Relaxed structures: P-31m Ta2N(10-10) on Cmc21 Si2N2O(100)

1 cell of Ta2N(10-10) on 1 of Si2N2O(100), with [0001] along [001]; the film is strained by +4.0% and −1.5% in the plane and −0.5% along its normal. The learned potential PET-MAD placed the film on the substrate, for up to three pairs of terminations. DFT then relaxed up to 6 Å on each side of the interface, with the rest of the substrate held and the rest of the film rigid, and the same atoms of each slab alone.

The interface (29 N, 10 O, 20 Si and 18 Ta atoms), relaxed in r2SCAN+rVV10:
77
Lattice="4.8488 0 0 0 5.4893 0 0 0 50.4" pbc="T T F"
O 0.34 1.614 7.449
Si 0.057 1.877 8.918
N 3.216 2.065 9.49
N 0.759 3.452 9.514
Si 2.4 3.494 9.477
N 3.203 4.841 10.008
N 0.746 0.736 10.106
Si 2.412 0.851 10.409
Si 0.031 4.72 10.417
O 2.706 1.145 11.982
O 0.224 4.321 11.982
Si 2.423 0.83 13.551
Si 4.848 4.659 13.551
N 0.749 0.682 13.913
N 3.174 4.807 13.913
N 3.174 2.062 14.49
N 0.749 3.427 14.49
Si 4.848 1.915 14.852
Si 2.423 3.575 14.852
O 0.255 1.574 16.42
O 2.679 3.915 16.42
Si 4.848 1.915 17.988
Si 2.423 3.575 17.988
N 3.174 2.062 18.35
N 0.749 3.427 18.35
N 0.749 0.682 18.927
N 3.174 4.807 18.927
Si 2.423 0.83 19.289
Si 4.848 4.659 19.289
O 2.679 1.171 20.857
O 0.255 4.319 20.857
Si 2.423 0.83 22.425
Si 4.848 4.659 22.425
N 0.749 0.682 22.787
N 3.174 4.807 22.787
N 3.174 2.062 23.364
N 0.749 3.427 23.364
Si 4.848 1.915 23.726
Si 2.423 3.575 23.726
O 0.272 1.628 25.311
O 2.662 3.879 25.29
Si 0.056 1.96 26.89
Si 2.458 3.575 26.866
N 3.236 2.09 27.28
N 0.812 3.451 27.328
N 3.262 4.823 27.673
N 0.809 0.721 27.817
Si 2.49 0.786 28.085
Si 0.039 4.693 28.321
O 2.723 0.777 29.721
Ta 3.924 4.699 30.862
Ta 1.147 1.105 31.006
N 0.056 2.849 30.954
N 2.511 0.158 32.309
Ta 3.655 2.038 32.41
Ta 1.324 3.8 32.381
Ta 1.29 1.056 33.912
N 0.058 2.914 33.9
Ta 3.686 4.774 33.879
N 0.057 0.162 35.43
Ta 3.691 2.012 35.434
Ta 1.277 3.805 35.427
Ta 1.294 1.074 36.933
N 2.485 2.91 36.932
Ta 3.669 4.742 36.934
N 0.059 0.163 38.438
Ta 3.692 2.005 38.447
Ta 1.274 3.814 38.45
Ta 1.282 1.061 39.953
N 0.058 2.909 39.983
Ta 3.68 4.755 39.952
Ta 3.659 1.968 41.49
Ta 1.304 3.857 41.492
N 2.482 0.168 41.56
Ta 1.056 1.145 42.846
Ta 3.909 4.679 42.841
N 0.055 2.909 42.988

The strained slab of P-31m Ta2N(10-10) alone (9 N and 18 Ta atoms), relaxed in r2SCAN+rVV10:
27
Lattice="4.8488 0 0 0 5.4893 0 0 0 25.6" pbc="T T F"
N 0.029 2.863 6.809
Ta 1.067 1.116 6.911
Ta 3.839 4.609 6.91
N 2.453 0.118 8.18
Ta 3.621 1.938 8.225
Ta 1.285 3.787 8.225
Ta 1.249 1.013 9.756
N 0.029 2.863 9.768
Ta 3.656 4.712 9.757
N 0.028 0.118 11.303
Ta 3.659 1.963 11.286
Ta 1.247 3.761 11.287
Ta 1.264 1.029 12.8
N 2.456 2.865 12.799
Ta 3.64 4.697 12.801
N 0.029 0.118 14.305
Ta 3.663 1.96 14.314
Ta 1.245 3.769 14.317
Ta 1.253 1.016 15.82
Ta 3.651 4.709 15.818
N 0.029 2.864 15.85
N 2.453 0.123 17.427
Ta 3.63 1.922 17.357
Ta 1.274 3.812 17.359
Ta 1.027 1.099 18.713
Ta 3.88 4.633 18.708
N 0.025 2.864 18.855
